Relaxed surfaces of BaCdPbP2 (R-3m)

Miller indices refer to the conventional cell with roughly a = 4.4 Å, c = 51.6 Å. A slab's termination, or an adsorbate's site, needn't be the most stable one. Unless it was free, the lattice is the bulk crystal's, which may come from another functional.

A (0001) slab (2 Ba, 2 Cd, 4 P and 2 Pb atoms), relaxed in r2SCAN:
10
Lattice="4.3556 0 0 -2.1778 3.7721 0 0 0 30.2079" pbc="T T F"
Pb 0 0 7.889
P 2.178 1.257 9.233
Ba 0 2.515 11.266
P 0 0 13.32
Cd 2.178 1.257 14.11
Cd 0 0 16.098
P 2.178 1.257 16.888
Ba 0 2.515 18.942
P 0 0 20.975
Pb 2.178 1.257 22.319
